Relaxed crystal structures

Ba2AlSbTe2 (Pnma), relaxed in r2SCAN+rVV10:
{"group": "Pnma", "cell": {"a": 9.824, "b": 4.618, "c": 19.003}, "sites": [["Ba", "4c", 0.4238, 0.25, 0.7129], ["Ba", "4c", 0.2372, 0.25, 0.4572], ["Al", "4c", 0.3631, 0.25, 0.1347], ["Te", "4c", 0.3114, 0.25, 0.2735], ["Te", "4c", 0.1186, 0.25, 0.072], ["Sb", "4c", 0.0057, 0.25, 0.6022]]}

Be2AlSbTe2 (Imm2), relaxed in r2SCAN+rVV10:
{"group": "Imm2", "cell": {"a": 12.331, "b": 4.134, "c": 5.801}, "sites": [["Sb", "2a", 0, 0, 0], ["Te", "4c", 0.3246, 0, 0.0407], ["Al", "2b", 0, 0.5, 0.2715], ["Be", "4c", 0.1673, 0, 0.7801]]}

Be2AlSbTe2 (Cc), relaxed in r2SCAN+rVV10:
{"group": "Cc", "cell": {"a": 7.119, "b": 12.342, "c": 7.13, "beta": 109.38}, "sites": [["Al", "4a", 0, 0.0812, 0], ["Be", "4a", 0.0073, 0.4164, 0.0039], ["Be", "4a", 0.0049, 0.747, 0.004], ["Te", "4a", 0.3962, 0.0816, 0.1349], ["Sb", "4a", 0.3669, 0.4038, 0.1139], ["Te", "4a", 0.3744, 0.7594, 0.1342]]}

CuAl2SbTe2 (I-4m2), relaxed in r2SCAN+rVV10:
{"group": "I-4m2", "cell": {"a": 4.277, "c": 18.206}, "sites": [["Cu", "2a", 0, 0, 0], ["Te", "4f", 0, 0.5, 0.0779], ["Al", "4e", 0, 0, 0.6647], ["Sb", "2d", 0, 0.5, 0.75]]}

Be2AlSbTe2 (Cmc21), relaxed in r2SCAN+rVV10:
{"group": "Cmc2_1", "cell": {"a": 12.295, "b": 7.088, "c": 6.763}, "sites": [["Be", "8b", 0.1681, 0.3357, 0], ["Al", "4a", 0, 0.1625, 0.5028], ["Te", "8b", 0.1762, 0.3412, 0.3667], ["Sb", "4a", 0, 0.1916, 0.8896]]}

Be2AlSbTe2 (P63mc), relaxed in r2SCAN+rVV10:
{"group": "P6_3mc", "cell": {"a": 12.323, "c": 6.762}, "sites": [["Al", "6c", 0.1121, 0.8879, 0], ["Be", "6c", 0.445, 0.555, 0.0056], ["Be", "6c", 0.7729, 0.2271, 0.0003], ["Sb", "6c", 0.1208, 0.8792, 0.3847], ["Te", "6c", 0.4447, 0.5553, 0.3746], ["Te", "6c", 0.7704, 0.2296, 0.3695]]}

Al3SbAs2 (P63mc), relaxed in r2SCAN+rVV10:
{"group": "P6_3mc", "cell": {"a": 12.346, "c": 6.754}, "sites": [["Al", "6c", 0.1191, 0.8809, -0.0243], ["Al", "6c", 0.4443, 0.5557, 0.0003], ["Al", "6c", 0.7708, 0.2292, 0], ["Sb", "6c", 0.1153, 0.8847, 0.3626], ["As", "6c", 0.4453, 0.5547, 0.3709], ["As", "6c", 0.7718, 0.2282, 0.3673]]}

Be2AlSbTe2 (Pmmm), relaxed in r2SCAN+rVV10:
{"group": "Pmmm", "cell": {"a": 7.143, "b": 7.279, "c": 7.154}, "sites": [["Al", "2k", 0.2651, 0.5, 0], ["Sb", "2o", 0.5, 0.2271, 0], ["Be", "2s", 0.5, 0, 0.2554], ["Be", "2n", 0, 0.238, 0.5], ["Te", "2r", 0, 0.5, 0.2653], ["Te", "2j", 0.2478, 0, 0.5]]}

Zn2AlSbTe2 (Cc), relaxed in r2SCAN+rVV10:
{"group": "Cc", "cell": {"a": 7.481, "b": 12.96, "c": 7.48, "beta": 109.41}, "sites": [["Al", "4a", 0, 0.0809, 0], ["Zn", "4a", 0.011, 0.4171, 0.0007], ["Zn", "4a", 0.0002, 0.7542, 0.0014], ["Te", "4a", 0.3768, 0.0835, 0.1232], ["Sb", "4a", 0.3778, 0.4156, 0.1275], ["Te", "4a", 0.378, 0.7507, 0.1239]]}
